Relaxed surfaces of WTi4Ge3 (I4/mcm)

Miller indices refer to the conventional cell with roughly a = 9.9 Å, c = 5.1 Å. A slab's termination, or an adsorbate's site, needn't be the most stable one. Unless it was free, the lattice is the bulk crystal's, which may come from another functional.

A (101) slab (18 Ge, 24 Ti and 6 W atoms), relaxed in r2SCAN:
48
Lattice="7.4616 0 0 0.8753 7.4101 0 0 0 27.6761" pbc="T T F"
Ti 1.454 4.457 7.671
Ge 5.783 0.816 7.927
Ge 2.111 1.986 7.944
Ti 4.498 3.091 8.178
W 6.513 5.688 8.232
Ti 1.532 7.124 8.399
Ge 3.686 5.535 8.508
Ti 7.171 2.791 9.019
Ti 3.643 0.412 9.463
Ge 0.6 4.994 10.176
Ti 2.689 3.417 10.314
Ge 1.296 1.21 10.408
W 5.472 4.883 10.362
Ti 6.323 0.047 10.593
Ge 5.003 2.304 10.847
Ti 2.736 6.114 11.187
Ti 7.339 2.875 11.954
Ge 5.03 6.663 12.303
Ti 2.84 1.53 12.577
Ge 0.439 0.397 12.695
W 4.598 4.107 12.705
Ti 7.353 5.549 12.833
Ge 2.006 3.961 13.097
Ti 5.479 1.193 13.52
Ti 2.858 6.217 14.156
Ge 6.331 3.449 14.58
Ti 0.984 1.861 14.843
W 3.739 3.303 14.971
Ge 7.898 7.013 14.981
Ti 5.497 5.88 15.099
Ge 3.307 0.747 15.373
Ti 0.997 4.535 15.723
Ti 5.601 1.296 16.49
Ge 3.334 5.106 16.829
Ti 2.014 7.363 17.083
W 2.865 2.527 17.314
Ge 7.041 6.2 17.268
Ti 5.648 3.993 17.362
Ge 7.737 2.416 17.5
Ti 4.694 6.998 18.214
Ti 1.166 4.619 18.657
Ge 4.65 1.875 19.168
Ti 6.805 0.286 19.277
W 1.824 1.722 19.444
Ti 3.838 4.319 19.498
Ge 6.226 5.424 19.732
Ge 2.554 6.594 19.749
Ti 6.883 2.954 20.005

A (001) slab (24 Ge, 32 Ti and 8 W atoms), relaxed in r2SCAN:
64
Lattice="9.9141 0 0 0 9.9141 0 0 0 24.9622" pbc="T T F"
Ge 0 0 7.369
W 4.957 0 7.582
Ti 2.212 0.7 8.641
Ti 7.702 9.215 8.641
Ge 6.66 1.677 8.681
Ti 9.249 2.193 8.719
Ge 1.702 3.301 8.704
Ge 8.212 6.613 8.704
Ti 0.666 7.721 8.719
Ge 3.254 8.237 8.681
Ti 4.238 2.586 8.852
Ti 7.22 4.213 8.887
Ti 2.694 5.701 8.887
Ti 5.676 7.328 8.852
W 0 4.957 9.747
Ge 4.957 4.957 9.739
Ge 0 0 9.914
W 4.957 0 9.962
Ti 7.702 0.766 11.206
Ti 0.773 2.185 11.192
Ti 5.702 2.768 11.242
Ge 8.299 3.321 11.213
Ti 2.788 4.217 11.225
Ti 7.126 5.697 11.225
Ge 1.615 6.593 11.213
Ti 4.212 7.146 11.242
Ti 9.141 7.729 11.192
Ti 2.212 9.148 11.206
Ge 3.337 1.603 11.307
Ge 6.577 8.311 11.307
W 0 4.957 12.329
Ge 0 0 12.495
Ge 4.957 4.957 12.467
W 4.957 0 12.633
Ti 2.169 0.74 13.737
Ge 6.572 1.636 13.749
Ti 9.169 2.189 13.72
Ge 1.62 3.354 13.655
Ge 8.294 6.56 13.655
Ti 0.745 7.725 13.72
Ge 3.342 8.278 13.749
Ti 7.745 9.174 13.737
Ti 4.184 2.772 13.77
Ti 7.169 4.191 13.756
Ti 2.745 5.723 13.756
Ti 5.73 7.143 13.77
W 0 4.957 15
Ge 4.957 4.957 15.049
Ge 0 0 15.223
W 4.957 0 15.215
Ti 7.651 0.744 16.076
Ti 0.719 2.371 16.11
Ti 9.195 7.543 16.11
Ti 2.263 9.17 16.076
Ti 5.623 2.764 16.244
Ti 4.291 7.15 16.244
Ge 3.255 1.656 16.258
Ge 8.211 3.28 16.281
Ti 2.745 4.258 16.321
Ti 7.169 5.657 16.321
Ge 1.703 6.634 16.281
Ge 6.659 8.258 16.258
W 0 4.957 17.38
Ge 4.957 4.957 17.593

A (112) slab (30 Ge, 40 Ti and 10 W atoms), relaxed in r2SCAN:
80
Lattice="7.4616 0 0 0 14.0206 0 0 0 27.4509" pbc="T T F"
Ti 0.573 9.217 7.672
Ti 0.573 11.814 7.672
W 5.613 10.515 7.837
Ge 2.833 10.515 8.024
Ti 3.619 8.079 8.588
Ti 3.619 12.952 8.588
Ge 1.224 0.06 8.706
Ge 1.224 6.95 8.706
Ge 4.927 1.175 9.087
Ge 4.927 5.835 9.087
Ti 6.285 8.066 9.472
Ti 6.285 12.965 9.472
Ti 7.26 2.06 9.883
Ti 7.26 4.95 9.883
Ge 7.151 10.515 9.907
W 4.73 3.505 10.101
W 4.559 10.515 10.07
Ti 1.822 9.088 10.467
Ti 1.822 11.943 10.467
Ge 1.93 3.505 10.567
Ti 2.763 1.035 10.651
Ti 2.763 5.976 10.651
Ge 0.423 7.024 11.296
Ge 0.423 14.007 11.296
Ge 4.126 8.208 11.364
Ge 4.126 12.823 11.364
Ti 5.445 1.029 11.87
Ti 5.445 5.981 11.87
Ge 6.337 3.505 12.155
Ti 6.471 9.103 12.218
Ti 6.471 11.928 12.218
W 3.742 3.505 12.459
W 3.718 10.515 12.53
Ti 0.984 2.092 12.861
Ti 0.984 4.918 12.861
Ge 1.131 10.515 12.947
Ti 1.974 8.036 13.228
Ti 1.974 12.995 13.228
Ge 7.024 0.005 13.725
Ge 3.293 1.225 13.725
Ge 3.293 5.785 13.725
Ge 7.024 7.005 13.725
Ti 4.613 8.036 14.223
Ti 4.613 12.995 14.223
Ge 5.456 10.515 14.503
Ti 5.603 2.092 14.59
Ti 5.603 4.918 14.59
W 2.868 10.515 14.921
W 2.844 3.505 14.992
Ti 0.115 9.103 15.233
Ti 0.115 11.928 15.233
Ge 0.249 3.505 15.296
Ti 1.142 1.029 15.581
Ti 1.142 5.981 15.581
Ge 2.461 8.208 16.087
Ge 2.461 12.823 16.087
Ge 6.164 7.024 16.155
Ge 6.164 14.007 16.155
Ti 3.823 1.035 16.8
Ti 3.823 5.976 16.8
Ge 4.656 3.505 16.883
Ti 4.764 9.088 16.984
Ti 4.764 11.943 16.984
W 1.857 3.505 17.349
W 2.027 10.515 17.381
Ge 6.896 10.515 17.544
Ti 6.787 2.06 17.568
Ti 6.787 4.95 17.568
Ti 0.301 8.066 17.979
Ti 0.301 12.965 17.979
Ge 1.659 1.175 18.364
Ge 1.659 5.835 18.364
Ge 5.362 0.06 18.744
Ge 5.362 6.95 18.744
Ti 2.967 8.079 18.863
Ti 2.967 12.952 18.863
Ge 3.753 10.515 19.427
W 0.973 10.515 19.614
Ti 6.013 9.217 19.779
Ti 6.013 11.814 19.779

A (211) slab (24 Ge, 32 Ti and 8 W atoms), relaxed in r2SCAN:
64
Lattice="7.4616 0 0 -2.6258 10.0512 0 0 0 28.0814" pbc="T T F"
Ge 3.199 5.173 7.489
Ti 1.146 3.669 7.623
Ge 6.304 2.419 8.002
Ge -1.161 7.392 8.088
W 3.714 2.395 8.268
Ti 5.584 4.947 8.54
Ti 1.132 6.404 8.664
Ti 0.208 9.671 8.837
Ti 3.735 7.072 9.288
Ti 5.476 0.358 9.452
Ti 0.94 1.756 9.5
Ge -2.224 9.19 9.608
W 2.859 4.067 9.872
Ge 0.236 4.476 10.155
Ge 1.577 8.373 10.641
Ge 3.278 1.659 10.721
Ti 5.584 2.954 10.663
Ti -0.784 7.17 10.795
Ge 4.576 5.592 11.235
Ge 7.019 0.854 11.53
W 1.981 5.913 11.51
Ti 3.909 8.35 11.902
Ti -0.697 9.817 11.902
Ti 1.085 2.97 12.162
Ti 4.605 0.465 12.612
Ti 3.732 3.647 12.821
Ti -0.788 5.159 12.783
Ge 6.145 2.565 13.212
W 1.107 7.626 13.167
Ge -1.492 7.91 13.493
Ge 1.543 5.169 14.003
Ti 3.873 6.392 13.956
Ti 0.087 0.491 14.125
Ge 2.418 1.713 14.078
Ge 2.826 9.024 14.588
Ge 5.277 4.317 14.87
W 0.228 9.308 14.915
Ti 4.749 1.724 15.298
Ti 0.229 3.235 15.26
Ti -0.644 6.417 15.469
Ti 2.875 3.913 15.919
Ti 2.031 7.116 16.18
Ti 4.888 8.584 16.179
W 1.98 0.969 16.572
Ge 4.403 6.029 16.552
Ge 6.846 1.291 16.847
Ti 2.119 9.764 17.286
Ti 5.838 3.928 17.418
Ge 0.683 5.223 17.36
Ge -0.242 8.561 17.441
Ge 3.725 2.406 17.927
W 1.101 2.815 18.209
Ge 3.558 7.744 18.473
Ti 3.02 5.126 18.581
Ti -1.516 6.524 18.629
Ti -2.401 9.861 18.794
Ti 1.127 7.263 19.245
Ti 2.828 0.478 19.417
Ti 5.838 1.935 19.542
W 0.246 4.487 19.814
Ge 2.496 9.542 19.994
Ge 5.118 4.463 20.079
Ti 2.814 3.213 20.459
Ge 0.762 1.709 20.592

A (411) slab (30 Ge, 40 Ti and 10 W atoms), relaxed in r2SCAN:
80
Lattice="10.3886 0 0 0.9587 11.1128 0 0 0 24.8213" pbc="T T F"
Ge 7.602 6.263 7.449
Ti 2.828 7.995 7.578
Ge 10.749 8.822 7.669
W 7.154 0.551 7.778
Ge 2.838 1.631 8.036
Ge 9.461 1.651 8.034
Ti 5.04 5.118 7.995
Ti 5.509 10.552 8.05
Ti 0.848 3.576 8.138
Ti 7.687 3.803 8.112
Ge 5.592 7.774 8.195
Ti 2.089 10.763 8.224
Ti 7.996 8.922 8.271
Ge 2.279 5.696 8.409
W 5.414 2.106 8.723
Ti 9.932 6.381 8.662
Ge 3.78 9.159 9.615
Ti 9.886 10.591 9.571
W 3.37 3.573 9.659
Ge 6.127 0.005 10.034
Ge 9.296 4.289 10.146
Ti 7.246 6.423 10.137
Ti 1.39 7.918 10.055
Ti 0.683 1.895 10.17
Ti 4.056 6.577 10.23
Ti 7.778 2.084 10.309
Ge 5.811 4.237 10.265
Ti 3.321 0.506 10.432
Ge 8.953 8.34 10.633
W 1.431 4.866 10.757
Ge 1.903 10.429 10.803
Ti 6.088 8.917 10.864
Ti 5.185 2.123 11.74
W 9.921 6.219 11.842
Ge 9.438 0.667 11.867
Ge 2.387 2.78 11.99
Ti 7.338 4.591 12.336
Ti 3.557 9.009 12.328
Ti 8.032 10.56 12.347
Ge 2.03 6.866 12.391
Ge 5.545 6.923 12.431
Ti 9.932 3.229 12.474
Ti 4.018 4.78 12.493
Ti 10.626 9.198 12.485
Ge 5.188 11.009 12.831
Ge 7.567 2.009 12.955
W 8.042 7.57 12.979
Ti 1.431 0.553 13.081
Ge 5.673 3.36 14.018
Ti 1.487 4.871 13.957
W 6.145 8.923 14.064
Ge 9.01 5.449 14.188
Ti 3.296 2.17 14.389
Ti 9.227 0.592 14.512
Ti 3.52 7.212 14.591
Ge 1.765 9.552 14.556
Ti 5.933 0.781 14.652
Ti 10.718 7.366 14.684
Ge 8.668 9.5 14.676
Ge 0.489 2.671 14.787
Ti 6.185 5.871 14.767
Ge 3.795 4.63 15.207
W 4.205 10.216 15.162
Ti 8.078 3.198 15.25
W 1.203 0.57 16.098
Ti 8.032 7.408 16.16
Ge 5.296 8.093 16.412
Ti 5.486 3.025 16.598
Ti 9.968 4.867 16.55
Ge 1.984 6.015 16.627
Ti 10.277 9.986 16.709
Ti 6.728 10.212 16.683
Ge 3.779 1.046 16.786
Ge 7.544 1.025 16.787
Ti 2.066 3.237 16.772
Ti 2.535 8.671 16.826
W 9.851 2.125 17.043
Ge 7.215 4.967 17.152
Ti 4.747 5.794 17.243
Ge 10.362 7.526 17.372

A (111) slab (30 Ge, 40 Ti and 10 W atoms), relaxed in r2SCAN:
80
Lattice="11.154 0 0 -2.3421 10.9054 0 0 0 25.0649" pbc="T T F"
Ge 5.255 6.521 7.583
Ge 0.576 8.571 8.133
Ge 7.329 3.097 8.185
Ti 9.917 3.804 8.215
Ti 0.452 5.872 8.197
Ge 4.153 10.227 8.17
Ti 4.612 4.142 8.329
Ti 1.506 0.169 8.352
W 1.682 3.163 8.463
W 6.443 8.598 8.466
Ti 3.171 7.851 8.558
Ti 8.524 0.811 8.682
Ge 3.694 1.591 8.768
Ti 7.375 5.707 8.868
Ti 9.178 7.904 8.858
Ge -0.338 1.756 9.506
Ge 2.59 5.436 9.567
Ti 1.981 10.132 9.902
Ti 6.086 1.416 9.964
Ge 9.677 5.694 10.204
Ti 8.005 10.169 10.228
Ti 4.911 6.409 10.336
Ge 6.158 4.018 10.434
W 5.101 9.397 10.44
Ge -0.541 9.481 10.378
W 0.581 4.025 10.494
Ti 8.681 3.312 10.699
Ti 0.655 7.158 10.66
Ge 7.098 7.785 10.832
Ti 1.811 1.207 10.902
Ti 3.589 3.449 10.951
Ge 2.957 8.186 11.437
Ge 8.173 0.83 11.473
Ge 4.144 1.153 12.133
Ti 7.539 5.607 12.135
Ti 9.364 7.807 12.109
Ti 10.467 1.884 12.379
Ti 2.414 5.745 12.41
Ge -1.758 10.429 12.501
W 3.817 10.424 12.468
W -0.582 4.987 12.597
Ge 4.993 4.983 12.564
Ti 6.264 2.622 12.686
Ti 0.82 9.666 12.655
Ge 1.433 3.353 12.932
Ti 6.85 9.805 12.93
Ti 5.025 7.605 12.955
Ge 8.558 3.677 13.592
Ge 0.278 7.226 13.628
Ti 1.988 1.058 14.114
Ti 3.766 3.3 14.163
Ge 7.291 7.627 14.233
Ti 8.05 1.195 14.366
Ti 2.58 8.254 14.405
W 4.996 0.481 14.571
Ge 10.573 0.488 14.631
W 9.288 6.015 14.624
Ge 3.776 5.93 14.687
Ti -1.676 9.003 14.729
Ti 6.384 5.243 14.837
Ge 4.712 9.718 14.861
Ti -0.509 3.091 15.101
Ti 1.254 5.279 15.163
Ge 0.645 9.976 15.498
Ge 5.915 2.751 15.559
Ti 5.211 7.508 16.207
Ti 7.014 9.705 16.197
Ge 1.883 2.916 16.297
Ti 8.207 3.695 16.383
Ti 0.064 7.561 16.507
W 3.895 1.344 16.602
W 7.946 6.814 16.599
Ti 0.965 0.365 16.736
Ti 4.071 4.337 16.713
Ti 6.814 0.702 16.85
Ge 9.402 1.41 16.88
Ge -0.918 5.185 16.895
Ge 2.659 6.841 16.932
Ti 2.783 9.539 16.868
Ge 9.134 8.891 17.482

A (321) slab (30 Ge, 40 Ti and 10 W atoms), relaxed in r2SCAN:
80
Lattice="7.4616 0 0 3.0853 13.9019 0 0 0 25.9736" pbc="T T F"
Ge 3.159 4.161 7.421
Ge 6.283 6.303 7.454
Ge 2.067 0.024 7.722
Ti 7.739 8.444 7.68
Ge 8.465 10.927 7.723
Ti 5.764 11.257 7.794
Ti 1.115 2.674 7.863
Ti 8.633 5.684 8.248
Ti 2.978 9.46 8.225
W 7.632 13.197 8.332
Ge 6.246 1.403 8.442
Ti 5.571 4.06 8.493
Ge 5.35 8.608 8.461
Ti 2.996 12.64 8.561
W 3.694 1.794 8.743
Ti 3.749 6.47 8.697
Ge 9.045 8.054 9.809
Ge 4.4 10.766 9.912
W 2.865 3.805 10.024
Ti 0.913 1.364 10.144
Ge 7.701 4.189 10.142
Ti 6.703 6.941 10.117
Ti 5.881 12.966 10.135
Ti 6.835 9.855 10.501
Ti 8.546 13.856 10.59
Ti 3.943 8.363 10.902
Ti 5.604 2.85 11.007
Ge 4.615 5.557 10.957
Ti 9.404 10.658 11.009
W 2.007 5.891 11.193
Ge 3.47 12.823 11.166
Ge 3.266 1.637 11.368
Ge 7.256 12.198 12.197
Ge 7.033 1.04 12.397
Ti 1.104 3.231 12.45
W 8.57 7.994 12.367
Ti 4.914 11.018 12.538
Ti 6.688 5.535 12.574
Ge 5.991 8.353 12.575
Ti 3.739 4.091 12.949
Ti 1.972 0.055 13.025
Ti 3.882 7.031 13.436
Ge 2.805 9.696 13.398
Ti 9.57 12.513 13.4
Ti 4.607 0.916 13.524
Ge 6.139 3.107 13.577
W 7.688 10.055 13.606
Ge 1.54 5.85 13.777
Ge 2.445 2.51 14.606
Ge 5.327 5.226 14.807
W 6.789 12.157 14.781
Ti 7.569 1.297 14.966
Ti 6.854 7.391 14.965
Ge 4.181 12.492 15.016
Ti 4.853 9.686 15.072
Ti 7.712 4.193 15.384
Ti 1.962 8.194 15.473
Ti 4.798 2.783 15.829
Ti 2.915 5.082 15.839
Ge 8.557 13.859 15.831
W 2.846 0.341 15.95
Ti 9.555 11.108 15.857
Ge 4.397 7.282 16.062
Ge 7.213 9.995 16.165
W 2.017 2.352 17.23
Ti 5.048 11.578 17.277
Ti 5.8 5.408 17.413
Ti 0.14 0.087 17.481
Ge 6.926 2.743 17.531
Ge 3.446 9.44 17.513
W 1.165 4.851 17.642
Ti 5.819 8.588 17.749
Ti 7.625 12.365 17.725
Ti 4.596 1.472 18.111
Ti 3.032 6.792 18.179
Ge 3.644 4.123 18.252
Ge 7.793 7.121 18.251
Ti 8.518 9.605 18.293
Ge 9.975 11.746 18.519
Ge 5.637 13.887 18.552

A (301) slab (24 Ge, 32 Ti and 8 W atoms), relaxed in r2SCAN with the first 24 atoms held:
64
Lattice="9.9141 0 0 4.957 9.1296 0 0 0 25.6769" pbc="T T F"
Ge 11.539 5.72 10.921
Ge 13.246 8.793 10.875
Ti 10.67 8.473 11.369
Ti 7.17 2.281 11.533
Ge 4.957 3.765 11.592
W 9.914 3.765 11.592
Ti 7.17 5.248 11.651
Ti 5.713 8.185 11.815
Ge 1.625 1.809 12.263
Ge 8.289 7.866 12.309
Ti 4.201 1.49 12.757
Ti 2.744 4.427 12.92
Ge 4.957 5.911 12.979
W 9.914 5.911 12.979
Ti 12.658 7.394 13.039
Ti 9.158 1.202 13.202
Ge 6.582 0.882 13.696
Ge 8.289 3.955 13.65
Ti 5.713 3.636 14.144
Ti 7.17 6.573 14.308
Ti 2.213 0.41 14.426
Ge 4.957 8.057 14.367
W 9.914 8.057 14.367
Ti 10.67 3.348 14.59
Ge 9.894 6.35 7.332
Ti 7.632 5.246 7.55
W 5.247 6.276 7.616
Ti 7.497 7.984 7.601
Ti 3.903 2.015 7.919
Ge 1.448 1.393 8.091
Ge 3.33 4.644 8.098
Ge 10.011 8.702 8.475
Ti 10.687 4.131 8.603
Ti 12.098 7.07 8.68
Ti 7.35 1.084 8.919
W 4.965 8.418 8.874
Ti 5.692 3.981 9.148
Ge 8.272 3.644 9.553
Ge 6.691 6.708 9.666
Ti 9.226 6.395 9.968
Ti 2.808 0.154 10.097
Ge 5.013 1.601 10.177
W 9.866 1.597 10.183
Ti 2.749 3.134 10.25
Ti 4.223 6.081 10.417
Ge 3.27 3.036 14.985
Ge 11.551 6.099 15.04
Ti 4.231 5.735 15.518
W 4.901 1.167 15.724
Ti 12.683 8.769 15.666
Ge 9.976 1.119 15.821
Ti 7.796 2.678 16.003
Ti 9.243 5.46 16.014
Ge 6.635 5.094 16.399
Ge 8.325 8.17 16.454
Ti 5.774 7.854 16.798
W 4.864 3.372 16.942
Ti 2.423 1.644 16.993
Ti 12.166 4.623 17.101
Ti 10.806 7.75 17.214
Ge 10.019 3.185 17.414
Ge 6.428 1.225 17.761
Ge 13.348 7.097 17.755
Ti 8.82 0.56 18.047
